Relaxed structures: Pmmn CuTe(001) on Fm-3m Cu(100)

4 cells of CuTe(001) on 8 of Cu(100), with [1-10] along [011]; the film is strained by +2.1% and −2.0% in the plane and −0.1% along its normal. The learned potential PET-MAD placed the film on the substrate, for up to three pairs of terminations. DFT then relaxed up to 6 Å on each side of the interface, with the rest of the substrate held and the rest of the film rigid, and the same atoms of each slab alone.

The interface (72 Cu and 16 Te atoms), relaxed in r2SCAN+rVV10:
88
Lattice="-5.0479 0 0 -2.5239 -10.0957 0 0 0 38.4" pbc="T T F"
Cu -5.048 -7.573 7.476
Cu -2.524 -7.573 7.476
Cu -5.048 -5.049 7.476
Cu -2.524 -5.049 7.476
Cu -5.048 -2.525 7.476
Cu -2.524 -2.525 7.476
Cu -2.524 -0.001 7.476
Cu 0 -0.001 7.476
Cu -6.311 -8.835 9.194
Cu -3.787 -8.835 9.194
Cu -6.311 -6.311 9.194
Cu -3.787 -6.311 9.194
Cu -3.787 -3.787 9.194
Cu -1.263 -3.787 9.194
Cu -3.787 -1.263 9.194
Cu -1.263 -1.263 9.194
Cu -5.047 -7.571 10.972
Cu -2.523 -7.571 10.972
Cu -5.047 -5.047 10.972
Cu -2.523 -5.047 10.972
Cu -5.047 -2.523 10.972
Cu -2.523 -2.523 10.972
Cu -2.523 0.001 10.972
Cu 0.001 0.001 10.972
Cu -6.31 -8.834 12.726
Cu -3.786 -8.834 12.726
Cu -6.31 -6.31 12.726
Cu -3.786 -6.31 12.726
Cu -3.786 -3.786 12.726
Cu -1.262 -3.786 12.726
Cu -3.786 -1.262 12.726
Cu -1.262 -1.262 12.726
Cu -5.058 -10.094 14.509
Cu -2.534 -10.085 14.503
Cu -5.051 -7.571 14.5
Cu -2.527 -7.572 14.522
Cu -5.04 -5.05 14.512
Cu -2.516 -5.058 14.502
Cu -5.049 -2.528 14.505
Cu -2.522 -2.522 14.505
Cu -6.321 -8.824 16.306
Cu -3.817 -8.827 16.315
Cu -6.292 -6.315 16.318
Cu -3.784 -6.318 16.306
Cu -3.761 -3.797 16.288
Cu -1.254 -3.798 16.292
Cu -3.808 -1.253 16.284
Cu -1.269 -1.252 16.288
Cu -5.025 -2.529 18.015
Cu -2.532 -2.517 18.016
Cu -0.065 -0.018 18.046
Cu -5.062 -7.575 18.118
Cu -2.535 -7.573 18.086
Cu -5.011 -5.045 18.084
Cu -2.47 -5.03 18.06
Cu -2.57 -0.004 18.08
Te -6.599 -8.903 20.22
Te -3.612 -6.264 20.192
Te -5.502 -3.712 20.395
Te -2.225 -1.332 20.423
Cu -5.112 -7.567 21.954
Cu -2.052 -5.025 22
Cu -0.607 -0.047 22.016
Cu -3.867 -2.522 22.084
Cu -2.59 -7.582 22.419
Cu -4.546 -5.008 22.568
Cu -3.172 -0.043 22.608
Cu -1.333 -2.534 22.765
Te -4.126 -8.798 24.112
Te -6.103 -6.346 24.104
Te -2.957 -3.835 24.233
Te -4.767 -1.233 24.25
Te -6.699 -8.837 27.404
Te -3.544 -6.313 27.404
Te -5.437 -3.789 27.404
Te -2.282 -1.265 27.404
Cu -3.228 -10.092 29.032
Cu -5.121 -7.568 29.032
Cu -1.966 -5.045 29.032
Cu -3.859 -2.521 29.032
Cu -2.603 -7.578 29.597
Cu -4.496 -5.055 29.597
Cu -1.341 -2.531 29.597
Cu -3.234 -0.007 29.597
Te -4.18 -8.845 31.232
Te -6.073 -6.321 31.232
Te -2.918 -3.797 31.232
Te -4.811 -1.273 31.232

The strained slab of Pmmn CuTe(001) alone (16 Cu and 16 Te atoms), relaxed in r2SCAN+rVV10:
32
Lattice="-5.0479 0 0 -2.5239 -10.0957 0 0 0 24" pbc="T T F"
Te -6.714 -8.841 6.522
Te -3.559 -6.317 6.522
Te -5.452 -3.793 6.522
Te -2.297 -1.269 6.522
Cu -5.136 -7.579 8.168
Cu -1.981 -5.055 8.168
Cu -3.874 -2.531 8.168
Cu -0.719 -0.007 8.168
Cu -2.612 -7.578 8.738
Cu -4.505 -5.054 8.738
Cu -1.351 -2.53 8.738
Cu -3.244 -0.006 8.738
Te -4.189 -8.841 10.374
Te -6.082 -6.317 10.374
Te -2.927 -3.793 10.374
Te -4.82 -1.269 10.374
Te -6.709 -8.841 13.527
Te -3.554 -6.317 13.527
Te -5.447 -3.793 13.527
Te -2.292 -1.269 13.527
Cu -5.131 -7.573 15.154
Cu -1.976 -5.049 15.154
Cu -3.869 -2.525 15.154
Cu -0.714 -0.001 15.154
Cu -2.613 -7.583 15.72
Cu -4.506 -5.059 15.72
Cu -1.351 -2.535 15.72
Cu -3.244 -0.011 15.72
Te -4.189 -8.849 17.354
Te -6.082 -6.325 17.354
Te -2.928 -3.801 17.354
Te -4.821 -1.277 17.354
